Relaxed structures from a DFT study of an adlayer of atomic Al on Al/Co-terminated CoAl(110)

They can include metastable forms and reference structures, such as a clean host or a free molecule. Learned potentials proposed many of the starting structures, and made any amorphous part.

A slab (Al33Co32), relaxed in rev-vdW-DF2 with the first 32 atoms held:
65
Lattice="9.8332 0 0 -3.2777 9.2708 0 0 0 22.5" pbc="T T F"
Al 0 0 6
Co 2.458 0 6
Al 4.917 0 6
Co 7.375 0 6
Co -0.819 2.318 6
Al 1.639 2.318 6
Co 4.097 2.318 6
Al 6.555 2.318 6
Al -1.639 4.635 6
Co 0.819 4.635 6
Al 3.278 4.635 6
Co 5.736 4.635 6
Co -2.458 6.953 6
Al 0 6.953 6
Co 2.458 6.953 6
Al 4.917 6.953 6
Co 0.819 1.159 8.007
Al 3.278 1.159 8.007
Co 5.736 1.159 8.007
Al 8.194 1.159 8.007
Al 0 3.477 8.007
Co 2.458 3.477 8.007
Al 4.917 3.477 8.007
Co 7.375 3.477 8.007
Co -0.819 5.794 8.007
Al 1.639 5.794 8.007
Co 4.097 5.794 8.007
Al 6.555 5.794 8.007
Al -1.639 8.112 8.007
Co 0.819 8.112 8.007
Al 3.278 8.112 8.007
Co 5.736 8.112 8.007
Al 0 0 10.025
Co 2.457 0.004 9.997
Al 4.917 0 10.01
Co -0.815 2.318 9.997
Al 1.632 2.308 10.02
Co 4.085 2.321 10.003
Al 6.564 2.311 10.013
Al -1.639 4.635 10.01
Co 0.827 4.625 10.003
Al 3.277 4.635 10.033
Co 5.728 4.645 10.002
Co 2.47 6.949 10.002
Al -0.009 6.959 10.013
Al 4.923 6.963 10.021
Co 7.37 6.952 9.997
Co 4.098 9.266 9.997
Co 5.742 1.134 11.932
Co 7.4 3.479 11.932
Co -0.845 5.791 11.932
Co 0.814 8.137 11.932
Co 0.82 1.159 11.954
Al 4.981 3.431 12.044
Co 2.452 3.467 12.006
Al 1.574 5.84 12.044
Co 4.102 5.802 12.007
Co 5.736 8.112 11.953
Al 8.193 1.159 12.147
Al -1.638 8.111 12.147
Al 3.281 1.159 12.159
Al -0.002 3.48 12.159
Al 6.556 5.791 12.159
Al 3.275 8.111 12.159
Al 3.277 4.634 13.816

A slab (Al36Co32), relaxed in rev-vdW-DF2 with the first 32 atoms held:
68
Lattice="9.8332 0 0 -3.2777 9.2708 0 0 0 22.5" pbc="T T F"
Al 0 0 6
Co 2.458 0 6
Al 4.917 0 6
Co 7.375 0 6
Co -0.819 2.318 6
Al 1.639 2.318 6
Co 4.097 2.318 6
Al 6.555 2.318 6
Al -1.639 4.635 6
Co 0.819 4.635 6
Al 3.278 4.635 6
Co 5.736 4.635 6
Co -2.458 6.953 6
Al 0 6.953 6
Co 2.458 6.953 6
Al 4.917 6.953 6
Co 0.819 1.159 8.007
Al 3.278 1.159 8.007
Co 5.736 1.159 8.007
Al 8.194 1.159 8.007
Al 0 3.477 8.007
Co 2.458 3.477 8.007
Al 4.917 3.477 8.007
Co 7.375 3.477 8.007
Co -0.819 5.794 8.007
Al 1.639 5.794 8.007
Co 4.097 5.794 8.007
Al 6.555 5.794 8.007
Al -1.639 8.112 8.007
Co 0.819 8.112 8.007
Al 3.278 8.112 8.007
Co 5.736 8.112 8.007
Al 0 0 10.042
Co 2.439 0.014 10.005
Al 4.916 0 9.998
Co -0.8 2.304 10.005
Al 1.639 2.318 10.042
Co 4.077 2.332 10.005
Al 6.555 2.318 9.998
Al -1.639 4.635 9.998
Co 0.839 4.622 10.005
Al 3.278 4.635 10.042
Co 5.716 4.649 10.005
Co 2.478 6.939 10.005
Al 0 6.953 9.998
Al 4.917 6.953 10.042
Co 7.355 6.967 10.005
Co 4.117 9.257 10.005
Co 5.736 1.159 11.914
Co 7.375 3.476 11.914
Co -0.819 5.794 11.914
Co 0.819 8.112 11.914
Al 3.333 1.119 12.075
Co 0.819 1.159 12.101
Al 8.139 1.198 12.075
Al 4.972 3.437 12.075
Al -0.055 3.516 12.075
Co 2.458 3.476 12.102
Al 1.583 5.833 12.075
Co 4.097 5.794 12.101
Al 6.611 5.755 12.075
Al -1.583 8.073 12.075
Co 5.736 8.112 12.102
Al 3.222 8.151 12.075
Al 0 0.001 14.069
Al 1.639 2.317 14.069
Al 3.278 4.636 14.069
Al 4.916 6.953 14.069

A slab (Al36Co32), relaxed in rev-vdW-DF2 with the first 32 atoms held:
68
Lattice="9.8332 0 0 -3.2777 9.2708 0 0 0 22.5" pbc="T T F"
Al 0 0 6
Co 2.458 0 6
Al 4.917 0 6
Co 7.375 0 6
Co -0.819 2.318 6
Al 1.639 2.318 6
Co 4.097 2.318 6
Al 6.555 2.318 6
Al -1.639 4.635 6
Co 0.819 4.635 6
Al 3.278 4.635 6
Co 5.736 4.635 6
Co -2.458 6.953 6
Al 0 6.953 6
Co 2.458 6.953 6
Al 4.917 6.953 6
Co 0.819 1.159 8.007
Al 3.278 1.159 8.007
Co 5.736 1.159 8.007
Al 8.194 1.159 8.007
Al 0 3.477 8.007
Co 2.458 3.477 8.007
Al 4.917 3.477 8.007
Co 7.375 3.477 8.007
Co -0.819 5.794 8.007
Al 1.639 5.794 8.007
Co 4.097 5.794 8.007
Al 6.555 5.794 8.007
Al -1.639 8.112 8.007
Co 0.819 8.112 8.007
Al 3.278 8.112 8.007
Co 5.736 8.112 8.007
Co 2.464 0.011 9.996
Al 4.935 0 10.003
Al 9.822 0.006 10.027
Co -0.805 2.319 9.996
Al 1.639 2.318 9.987
Co 4.083 2.317 9.996
Al 6.555 2.318 10.011
Co 0.814 4.625 9.996
Al 3.289 4.63 10.027
Al 8.175 4.636 10.003
Co 5.722 4.653 10.015
Al 0 6.953 10.008
Co 2.472 6.955 10.015
Co 7.361 6.952 10.016
Co 4.111 9.253 10.015
Al 4.916 6.953 10.075
Co 5.743 1.126 11.933
Co 7.368 3.51 11.933
Co 0.851 1.224 12.011
Co 2.426 3.412 12.011
Co -0.843 5.798 11.991
Al 1.635 5.779 11.968
Al -1.636 8.127 11.968
Co 0.842 8.109 11.991
Al 3.34 1.117 12.081
Al 8.143 1.215 12.075
Al 4.967 3.421 12.075
Al -0.063 3.519 12.081
Co 4.067 5.725 12.083
Co 5.765 8.182 12.083
Al 6.535 5.812 12.196
Al 3.297 8.095 12.196
Al 0 6.953 13.827
Al 0.098 0.066 13.952
Al 3.179 4.57 13.952
Al 1.638 2.318 14.058

A slab (Al36Co32), relaxed in rev-vdW-DF2 with the first 32 atoms held:
68
Lattice="9.8332 0 0 -3.2777 9.2708 0 0 0 22.5" pbc="T T F"
Al 0 0 6
Co 2.458 0 6
Al 4.917 0 6
Co 7.375 0 6
Co -0.819 2.318 6
Al 1.639 2.318 6
Co 4.097 2.318 6
Al 6.555 2.318 6
Al -1.639 4.635 6
Co 0.819 4.635 6
Al 3.278 4.635 6
Co 5.736 4.635 6
Co -2.458 6.953 6
Al 0 6.953 6
Co 2.458 6.953 6
Al 4.917 6.953 6
Co 0.819 1.159 8.007
Al 3.278 1.159 8.007
Co 5.736 1.159 8.007
Al 8.194 1.159 8.007
Al 0 3.477 8.007
Co 2.458 3.477 8.007
Al 4.917 3.477 8.007
Co 7.375 3.477 8.007
Co -0.819 5.794 8.007
Al 1.639 5.794 8.007
Co 4.097 5.794 8.007
Al 6.555 5.794 8.007
Al -1.639 8.112 8.007
Co 0.819 8.112 8.007
Al 3.278 8.112 8.007
Co 5.736 8.112 8.007
Al 0.02 0.007 10.003
Co 2.455 -0.001 10.016
Al 4.905 0.008 10.037
Co -0.813 2.321 9.991
Al 1.65 2.31 10.037
Co 4.1 2.318 10.016
Al 6.536 2.311 10.003
Al -1.619 4.642 10.003
Co 0.816 4.635 10.016
Al 3.266 4.644 10.037
Co 5.73 4.633 9.991
Al 0.011 6.945 10.037
Al 4.897 6.946 10.003
Co -2.452 6.956 9.991
Co 2.461 6.954 10.016
Co 4.091 9.268 9.991
Al 8.194 1.159 11.96
Co 2.458 3.477 11.965
Co 7.375 3.476 11.95
Al 6.556 5.794 11.96
Co 0.82 8.112 11.965
Co 5.736 8.112 11.95
Co 0.809 1.09 12.055
Co 5.746 1.228 12.055
Al 0.049 3.414 12.088
Al 4.868 3.539 12.088
Co -0.83 5.726 12.055
Co 4.108 5.863 12.055
Al -1.59 8.05 12.088
Al 3.229 8.174 12.088
Al 3.278 1.159 12.178
Al 1.639 5.794 12.178
Al 6.656 2.328 13.946
Al 8.094 4.624 13.946
Al 5.017 6.964 13.946
Al 6.455 9.26 13.946

A slab (Al36Co32), relaxed in rev-vdW-DF2 with the first 32 atoms held:
68
Lattice="9.8332 0 0 -3.2777 9.2708 0 0 0 22.5" pbc="T T F"
Al 0 0 6
Co 2.458 0 6
Al 4.917 0 6
Co 7.375 0 6
Co -0.819 2.318 6
Al 1.639 2.318 6
Co 4.097 2.318 6
Al 6.555 2.318 6
Al -1.639 4.635 6
Co 0.819 4.635 6
Al 3.278 4.635 6
Co 5.736 4.635 6
Co -2.458 6.953 6
Al 0 6.953 6
Co 2.458 6.953 6
Al 4.917 6.953 6
Co 0.819 1.159 8.007
Al 3.278 1.159 8.007
Co 5.736 1.159 8.007
Al 8.194 1.159 8.007
Al 0 3.477 8.007
Co 2.458 3.477 8.007
Al 4.917 3.477 8.007
Co 7.375 3.477 8.007
Co -0.819 5.794 8.007
Al 1.639 5.794 8.007
Co 4.097 5.794 8.007
Al 6.555 5.794 8.007
Al -1.639 8.112 8.007
Co 0.819 8.112 8.007
Al 3.278 8.112 8.007
Co 5.736 8.112 8.007
Co 2.461 0.003 9.992
Al 4.92 0 10.033
Co 7.367 0.006 10.024
Al 9.819 0.01 10.011
Al 1.646 2.33 10.004
Co 4.116 2.304 10.011
Co 9.005 2.323 10.024
Al -1.637 4.632 10.033
Co 0.812 4.645 9.998
Al 3.29 4.627 10.004
Co 5.756 4.623 10.011
Al 0.008 6.947 9.98
Al 4.908 6.943 10.004
Co 7.373 6.949 9.992
Co 2.447 6.957 9.998
Al 6.548 2.323 10.067
Co 2.493 3.481 11.93
Co 4.104 5.76 11.93
Co 0.804 1.157 11.99
Co -0.771 5.836 12.008
Al -1.638 8.111 11.954
Co 0.797 8.052 12.008
Co 5.733 8.127 11.99
Co 5.673 1.089 12.084
Al 3.221 1.19 12.069
Al 8.121 1.21 12.091
Al 0.069 3.453 12.077
Co 7.42 3.559 12.084
Al 1.705 5.747 12.094
Al 6.507 5.837 12.069
Al 3.323 8.055 12.077
Al 4.936 3.463 12.179
Al -3.223 9.232 13.831
Al -1.575 4.735 13.954
Al 1.567 9.177 13.954
Al -0.062 6.997 14.05

A slab (Al38Co32), relaxed in rev-vdW-DF2 with the first 32 atoms held:
70
Lattice="9.8332 0 0 -3.2777 9.2708 0 0 0 22.5" pbc="T T F"
Al 0 0 6
Co 2.458 0 6
Al 4.917 0 6
Co 7.375 0 6
Co -0.819 2.318 6
Al 1.639 2.318 6
Co 4.097 2.318 6
Al 6.555 2.318 6
Al -1.639 4.635 6
Co 0.819 4.635 6
Al 3.278 4.635 6
Co 5.736 4.635 6
Co -2.458 6.953 6
Al 0 6.953 6
Co 2.458 6.953 6
Al 4.917 6.953 6
Co 0.819 1.159 8.007
Al 3.278 1.159 8.007
Co 5.736 1.159 8.007
Al 8.194 1.159 8.007
Al 0 3.477 8.007
Co 2.458 3.477 8.007
Al 4.917 3.477 8.007
Co 7.375 3.477 8.007
Co -0.819 5.794 8.007
Al 1.639 5.794 8.007
Co 4.097 5.794 8.007
Al 6.555 5.794 8.007
Al -1.639 8.112 8.007
Co 0.819 8.112 8.007
Al 3.278 8.112 8.007
Co 5.736 8.112 8.007
Co 2.448 0.003 10.012
Co -0.809 2.314 10.012
Al 1.631 2.33 10.027
Co 4.086 2.326 9.988
Al 6.563 2.328 9.992
Al -1.638 4.636 10.026
Co 0.829 4.629 10.021
Al 3.264 4.639 10.027
Co 5.73 4.644 10.012
Co 2.465 6.945 10.012
Al 4.931 6.95 10.027
Al -0.001 6.952 10.026
Co 7.366 6.96 10.021
Al -3.27 9.259 10.027
Al 1.632 9.261 9.992
Co 4.109 9.263 9.988
Al 8.192 1.15 11.988
Al 3.28 1.168 11.988
Co 5.736 1.159 11.95
Co 7.336 3.421 12.035
Al 4.909 3.471 11.988
Co -0.819 5.794 11.956
Al 3.286 8.117 11.988
Co 0.859 8.167 12.035
Co 0.82 1.159 12.066
Al -0.069 3.509 12.099
Co 2.436 3.493 12.112
Al 6.609 5.74 12.099
Al 1.585 5.849 12.099
Co 4.097 5.794 12.066
Al -1.57 8.08 12.099
Co 5.759 8.096 12.112
Al 4.952 0.051 13.949
Al 6.519 2.267 13.949
Al 9.801 0.051 14.061
Al 1.672 2.267 14.061
Al 3.337 4.622 14.061
Al 4.858 6.966 14.061

A slab (Al38Co32), relaxed in rev-vdW-DF2 with the first 32 atoms held:
70
Lattice="9.8332 0 0 -3.2777 9.2708 0 0 0 22.5" pbc="T T F"
Al 0 0 6
Co 2.458 0 6
Al 4.917 0 6
Co 7.375 0 6
Co -0.819 2.318 6
Al 1.639 2.318 6
Co 4.097 2.318 6
Al 6.555 2.318 6
Al -1.639 4.635 6
Co 0.819 4.635 6
Al 3.278 4.635 6
Co 5.736 4.635 6
Co -2.458 6.953 6
Al 0 6.953 6
Co 2.458 6.953 6
Al 4.917 6.953 6
Co 0.819 1.159 8.007
Al 3.278 1.159 8.007
Co 5.736 1.159 8.007
Al 8.194 1.159 8.007
Al 0 3.477 8.007
Co 2.458 3.477 8.007
Al 4.917 3.477 8.007
Co 7.375 3.477 8.007
Co -0.819 5.794 8.007
Al 1.639 5.794 8.007
Co 4.097 5.794 8.007
Al 6.555 5.794 8.007
Al -1.639 8.112 8.007
Co 0.819 8.112 8.007
Al 3.278 8.112 8.007
Co 5.736 8.112 8.007
Co 2.458 0 9.986
Co 7.375 0 10.036
Al 9.818 0.008 10.019
Al 1.639 2.318 9.972
Co 4.108 2.314 10.011
Co 9.002 2.322 10.011
Co 0.819 4.636 9.986
Al 3.293 4.628 10.019
Co 5.736 4.635 10.037
Al 8.179 4.643 10.019
Co 2.47 6.949 10.011
Al 0 6.954 9.972
Co 7.363 6.957 10.011
Al 1.654 9.263 10.019
Al 6.555 2.318 10.052
Al 4.917 6.953 10.052
Al 3.275 1.147 11.985
Co 0.841 1.208 11.996
Co 2.436 3.428 11.997
Al 0.002 3.489 11.984
Co -0.798 5.844 11.996
Al 1.637 5.782 11.985
Al -1.637 8.125 11.985
Co 0.797 8.063 11.996
Co 5.695 1.072 12.071
Al 8.134 1.219 12.103
Al 4.977 3.417 12.104
Co 7.415 3.563 12.071
Co 4.057 5.708 12.07
Al 6.495 5.854 12.103
Al 3.338 8.052 12.103
Co 5.777 8.199 12.07
Al 0.12 0.057 13.957
Al 1.638 2.319 14.038
Al 3.16 4.581 13.956
Al -1.52 4.691 13.956
Al -0.001 6.953 14.037
Al 1.52 9.215 13.956

A slab (Al38Co32), relaxed in rev-vdW-DF2 with the first 32 atoms held:
70
Lattice="9.8332 0 0 -3.2777 9.2708 0 0 0 22.5" pbc="T T F"
Al 0 0 6
Co 2.458 0 6
Al 4.917 0 6
Co 7.375 0 6
Co -0.819 2.318 6
Al 1.639 2.318 6
Co 4.097 2.318 6
Al 6.555 2.318 6
Al -1.639 4.635 6
Co 0.819 4.635 6
Al 3.278 4.635 6
Co 5.736 4.635 6
Co -2.458 6.953 6
Al 0 6.953 6
Co 2.458 6.953 6
Al 4.917 6.953 6
Co 0.819 1.159 8.007
Al 3.278 1.159 8.007
Co 5.736 1.159 8.007
Al 8.194 1.159 8.007
Al 0 3.477 8.007
Co 2.458 3.477 8.007
Al 4.917 3.477 8.007
Co 7.375 3.477 8.007
Co -0.819 5.794 8.007
Al 1.639 5.794 8.007
Co 4.097 5.794 8.007
Al 6.555 5.794 8.007
Al -1.639 8.112 8.007
Co 0.819 8.112 8.007
Al 3.278 8.112 8.007
Co 5.736 8.112 8.007
Co 7.39 0.004 10.013
Al 1.637 2.316 10.014
Co 4.101 2.324 9.987
Al 6.567 2.309 9.977
Co 9.015 2.302 10.013
Al -1.637 4.638 10.014
Al 3.266 4.644 9.977
Co 5.732 4.63 9.987
Co 0.818 4.652 10.013
Co 2.442 6.949 10.013
Co -2.454 6.96 10.032
Al 4.918 6.956 10.014
Co -0.824 9.264 10.032
Al 1.637 9.268 10.014
Al -0.014 6.963 10.058
Al -3.264 9.261 10.058
Al 3.295 1.183 11.996
Co 5.789 1.205 12
Co 7.349 3.411 12
Al 0 3.477 11.988
Co 2.484 3.542 12
Al 4.916 3.477 11.98
Co 4.044 5.749 12
Al 6.538 5.771 11.996
Al 3.278 8.112 11.988
Al 8.271 1.105 12.107
Co 0.873 1.207 12.071
Co -0.874 5.747 12.071
Al 1.562 5.849 12.107
Co 5.709 8.045 12.071
Co 0.846 8.179 12.071
Al -1.639 8.112 12.212
Al 4.998 0.071 13.951
Al 1.679 2.417 13.951
Al 6.507 2.352 14.046
Al 8.155 4.536 13.951
Al 3.324 4.602 14.046
Al 4.836 6.882 13.951

A slab (Al40Co32), relaxed in rev-vdW-DF2 with the first 32 atoms held:
72
Lattice="9.8332 0 0 -3.2777 9.2708 0 0 0 22.5" pbc="T T F"
Al 0 0 6
Co 2.458 0 6
Al 4.917 0 6
Co 7.375 0 6
Co -0.819 2.318 6
Al 1.639 2.318 6
Co 4.097 2.318 6
Al 6.555 2.318 6
Al -1.639 4.635 6
Co 0.819 4.635 6
Al 3.278 4.635 6
Co 5.736 4.635 6
Co -2.458 6.953 6
Al 0 6.953 6
Co 2.458 6.953 6
Al 4.917 6.953 6
Co 0.819 1.159 8.007
Al 3.278 1.159 8.007
Co 5.736 1.159 8.007
Al 8.194 1.159 8.007
Al 0 3.477 8.007
Co 2.458 3.477 8.007
Al 4.917 3.477 8.007
Co 7.375 3.477 8.007
Co -0.819 5.794 8.007
Al 1.639 5.794 8.007
Co 4.097 5.794 8.007
Al 6.555 5.794 8.007
Al -1.639 8.112 8.007
Co 0.819 8.112 8.007
Al 3.278 8.112 8.007
Co 5.736 8.112 8.007
Al 0 0 10.014
Co 2.458 0 10.014
Al 4.917 0 10.014
Co 7.375 0 10.014
Co -0.819 2.318 10.014
Al 1.639 2.318 10.014
Co 4.097 2.318 10.014
Al 6.556 2.318 10.014
Al -1.639 4.635 10.014
Co 0.819 4.636 10.014
Al 3.277 4.636 10.014
Co 5.736 4.636 10.014
Co -2.458 6.953 10.014
Al 0 6.953 10.014
Co 2.458 6.953 10.014
Al 4.916 6.953 10.014
Al 3.278 1.159 12.012
Al 8.194 1.159 12.014
Al 0 3.477 12.014
Al 4.917 3.476 12.012
Al 1.639 5.794 12.014
Al 6.555 5.794 12.012
Al -1.639 8.112 12.012
Al 3.278 8.112 12.014
Co 0.819 1.159 12.072
Co 5.736 1.159 12.072
Co 2.458 3.476 12.073
Co 7.375 3.476 12.073
Co -0.819 5.794 12.073
Co 4.097 5.794 12.072
Co 0.82 8.112 12.073
Co 5.736 8.112 12.073
Al 4.914 0.004 14.061
Al 1.641 2.316 14.061
Al 6.554 2.319 14.061
Al 3.281 4.635 14.061
Al 8.19 4.638 14.061
Al -0.002 6.955 14.061
Al 4.918 6.951 14.061
Al -3.275 9.27 14.061

A slab (Al40Co32), relaxed in rev-vdW-DF2 with the first 32 atoms held:
72
Lattice="9.8332 0 0 -3.2777 9.2708 0 0 0 22.5" pbc="T T F"
Al 0 0 6
Co 2.458 0 6
Al 4.917 0 6
Co 7.375 0 6
Co -0.819 2.318 6
Al 1.639 2.318 6
Co 4.097 2.318 6
Al 6.555 2.318 6
Al -1.639 4.635 6
Co 0.819 4.635 6
Al 3.278 4.635 6
Co 5.736 4.635 6
Co -2.458 6.953 6
Al 0 6.953 6
Co 2.458 6.953 6
Al 4.917 6.953 6
Co 0.819 1.159 8.007
Al 3.278 1.159 8.007
Co 5.736 1.159 8.007
Al 8.194 1.159 8.007
Al 0 3.477 8.007
Co 2.458 3.477 8.007
Al 4.917 3.477 8.007
Co 7.375 3.477 8.007
Co -0.819 5.794 8.007
Al 1.639 5.794 8.007
Co 4.097 5.794 8.007
Al 6.555 5.794 8.007
Al -1.639 8.112 8.007
Co 0.819 8.112 8.007
Al 3.278 8.112 8.007
Co 5.736 8.112 8.007
Al -0.002 0.004 10.033
Co 2.448 0.008 10.015
Co 7.387 0.003 10.007
Co -0.802 2.306 10.013
Al 1.634 2.318 10.032
Co 4.096 2.33 10.005
Al 6.568 2.336 9.974
Co 0.82 4.623 10.005
Al 3.282 4.635 10.032
Co 5.718 4.647 10.014
Al 8.182 4.617 9.974
Co 2.468 6.946 10.015
Al 4.919 6.95 10.032
Co 7.363 6.949 10.006
Al 0.007 6.963 10.021
Al 1.632 9.261 10.02
Co 5.774 1.214 11.912
Co 7.375 3.476 11.902
Co -0.858 5.74 11.913
Al 3.333 1.15 12.012
Co 2.457 3.477 12.049
Al 1.583 5.803 12.011
Al -1.611 8.062 12.012
Al 3.251 8.162 12.011
Co 0.817 1.161 12.106
Al 8.167 1.179 12.112
Al -0.028 3.496 12.112
Al 4.945 3.456 12.111
Co 4.1 5.793 12.106
Al 6.584 5.774 12.112
Co 0.819 8.112 12.12
Co 5.736 8.112 12.051
Al 5.319 0.569 14.034
Al -0.404 6.382 14.033
Al 1.883 2.232 14.061
Al 3.033 4.722 14.06
Al 4.754 7.151 14.058
Al -3.115 9.072 14.059
Al 2.024 7.259 14.509
Al -0.386 8.965 14.509

A slab (Al40Co32), relaxed in rev-vdW-DF2 with the first 32 atoms held:
72
Lattice="9.8332 0 0 -3.2777 9.2708 0 0 0 22.5" pbc="T T F"
Al 0 0 6
Co 2.458 0 6
Al 4.917 0 6
Co 7.375 0 6
Co -0.819 2.318 6
Al 1.639 2.318 6
Co 4.097 2.318 6
Al 6.555 2.318 6
Al -1.639 4.635 6
Co 0.819 4.635 6
Al 3.278 4.635 6
Co 5.736 4.635 6
Co -2.458 6.953 6
Al 0 6.953 6
Co 2.458 6.953 6
Al 4.917 6.953 6
Co 0.819 1.159 8.007
Al 3.278 1.159 8.007
Co 5.736 1.159 8.007
Al 8.194 1.159 8.007
Al 0 3.477 8.007
Co 2.458 3.477 8.007
Al 4.917 3.477 8.007
Co 7.375 3.477 8.007
Co -0.819 5.794 8.007
Al 1.639 5.794 8.007
Co 4.097 5.794 8.007
Al 6.555 5.794 8.007
Al -1.639 8.112 8.007
Co 0.819 8.112 8.007
Al 3.278 8.112 8.007
Co 5.736 8.112 8.007
Co 2.463 0.007 9.989
Co 7.38 0.007 10.028
Al 9.822 0.008 10.017
Al 1.632 2.323 10.025
Co 4.092 2.311 9.989
Al 6.567 2.31 10.016
Co 9.009 2.311 10.028
Al -1.632 4.631 10.025
Co 0.824 4.643 10.028
Al 3.266 4.643 10.016
Co 5.741 4.642 9.989
Al 0.011 6.945 10.017
Co 2.453 6.946 10.028
Co 7.37 6.946 9.989
Al 4.91 6.958 10.025
Al 1.646 9.266 10.025
Al 4.917 3.476 11.905
Al -1.639 8.112 11.905
Al 3.278 1.159 11.996
Al 0 3.477 12.019
Al 6.555 5.794 11.996
Al 3.278 8.112 12.019
Co 0.814 1.155 12.081
Co 5.742 1.163 12.079
Al 8.194 1.159 12.131
Co 2.461 3.484 12.079
Co 7.373 3.469 12.079
Co -0.814 5.798 12.08
Al 1.639 5.794 12.131
Co 4.091 5.79 12.08
Co 0.818 8.105 12.08
Co 5.738 8.119 12.08
Al 1.633 2.323 14.042
Al -1.634 4.631 14.042
Al 4.91 6.957 14.043
Al 1.645 9.268 14.042
Al 6.12 2.625 14.105
Al 3.713 4.327 14.106
Al -0.437 7.262 14.106
Al -2.841 8.961 14.106

A slab (Al40Co32), relaxed in rev-vdW-DF2 with the first 32 atoms held:
72
Lattice="9.8332 0 0 -3.2777 9.2708 0 0 0 22.5" pbc="T T F"
Al 0 0 6
Co 2.458 0 6
Al 4.917 0 6
Co 7.375 0 6
Co -0.819 2.318 6
Al 1.639 2.318 6
Co 4.097 2.318 6
Al 6.555 2.318 6
Al -1.639 4.635 6
Co 0.819 4.635 6
Al 3.278 4.635 6
Co 5.736 4.635 6
Co -2.458 6.953 6
Al 0 6.953 6
Co 2.458 6.953 6
Al 4.917 6.953 6
Co 0.819 1.159 8.007
Al 3.278 1.159 8.007
Co 5.736 1.159 8.007
Al 8.194 1.159 8.007
Al 0 3.477 8.007
Co 2.458 3.477 8.007
Al 4.917 3.477 8.007
Co 7.375 3.477 8.007
Co -0.819 5.794 8.007
Al 1.639 5.794 8.007
Co 4.097 5.794 8.007
Al 6.555 5.794 8.007
Al -1.639 8.112 8.007
Co 0.819 8.112 8.007
Al 3.278 8.112 8.007
Co 5.736 8.112 8.007
Al 4.911 0.001 10.02
Co 7.375 0 10.007
Co -0.819 2.317 10.007
Al 1.644 2.317 10.021
Co 4.1 2.322 10.023
Al 6.549 2.322 10.012
Co 0.813 4.627 9.993
Al 3.285 4.63 10.018
Co 5.732 4.632 10.023
Al 8.191 4.64 10.02
Al 4.92 6.948 10.02
Co -2.454 6.957 10.023
Al -0.007 6.958 10.018
Co 2.464 6.961 9.993
Al -3.271 9.267 10.012
Co -0.822 9.266 10.023
Al 1.639 5.794 11.904
Al 3.278 1.159 12.017
Al 8.194 1.159 11.99
Al -0.002 3.474 12.005
Al 6.556 5.794 12.018
Al 3.279 8.114 12.005
Co 0.816 1.147 12.066
Co 5.739 1.171 12.066
Co 2.453 3.474 12.087
Al 4.895 3.492 12.078
Co 7.364 3.469 12.063
Co -0.82 5.788 12.09
Co 4.098 5.801 12.089
Al -1.618 8.097 12.078
Co 0.825 8.115 12.087
Co 5.747 8.119 12.063
Al 4.914 0.018 14.053
Al 9.752 0.056 14.061
Al 1.642 2.299 14.053
Al 6.637 2.262 14.061
Al 8.174 4.628 14.053
Al 2.83 4.951 14.11
Al 0.448 6.638 14.111
Al 4.936 6.96 14.052

A slab (Al42Co32), relaxed in rev-vdW-DF2 with the first 32 atoms held:
74
Lattice="9.8332 0 0 -3.2777 9.2708 0 0 0 22.5" pbc="T T F"
Al 0 0 6
Co 2.458 0 6
Al 4.917 0 6
Co 7.375 0 6
Co -0.819 2.318 6
Al 1.639 2.318 6
Co 4.097 2.318 6
Al 6.555 2.318 6
Al -1.639 4.635 6
Co 0.819 4.635 6
Al 3.278 4.635 6
Co 5.736 4.635 6
Co -2.458 6.953 6
Al 0 6.953 6
Co 2.458 6.953 6
Al 4.917 6.953 6
Co 0.819 1.159 8.007
Al 3.278 1.159 8.007
Co 5.736 1.159 8.007
Al 8.194 1.159 8.007
Al 0 3.477 8.007
Co 2.458 3.477 8.007
Al 4.917 3.477 8.007
Co 7.375 3.477 8.007
Co -0.819 5.794 8.007
Al 1.639 5.794 8.007
Co 4.097 5.794 8.007
Al 6.555 5.794 8.007
Al -1.639 8.112 8.007
Co 0.819 8.112 8.007
Al 3.278 8.112 8.007
Co 5.736 8.112 8.007
Co 7.375 0 10.015
Co -0.811 2.312 9.999
Al 1.644 2.311 10.014
Co 4.097 2.318 10.015
Al 6.556 2.319 9.986
Co 0.82 4.635 10.015
Al 3.273 4.642 10.014
Co 5.728 4.641 9.999
Al 8.193 4.634 9.986
Co -2.458 6.953 10.015
Al 0.003 6.958 10.031
Co 2.456 6.955 10.029
Al 4.909 6.955 10.014
Al -3.27 9.268 10.014
Co -0.817 9.269 10.029
Al 1.635 9.266 10.031
Co 5.777 1.217 12.023
Al 8.221 1.162 12.016
Al 0.006 3.45 12.016
Co 2.458 3.476 12.034
Al 4.91 3.503 12.017
Co 7.375 3.477 11.98
Co -0.86 5.736 12.023
Al 6.529 5.792 12.017
Co 5.736 8.112 12.034
Co 0.838 1.146 12.067
Al 3.312 1.154 12.053
Al 1.604 5.799 12.053
Co 4.079 5.807 12.068
Al -1.623 8.081 12.053
Co 0.819 8.112 12.104
Al 3.262 8.143 12.052
Al 1.749 2.319 14.044
Al 6.623 2.411 14.005
Al 8.128 4.541 14.005
Al 3.164 4.632 14.044
Al 4.882 7.061 14.044
Al 6.591 9.166 14.044
Al 5.097 0.253 14.096
Al -0.179 6.699 14.096
Al 2.328 7.045 14.755
Al -0.688 9.178 14.754
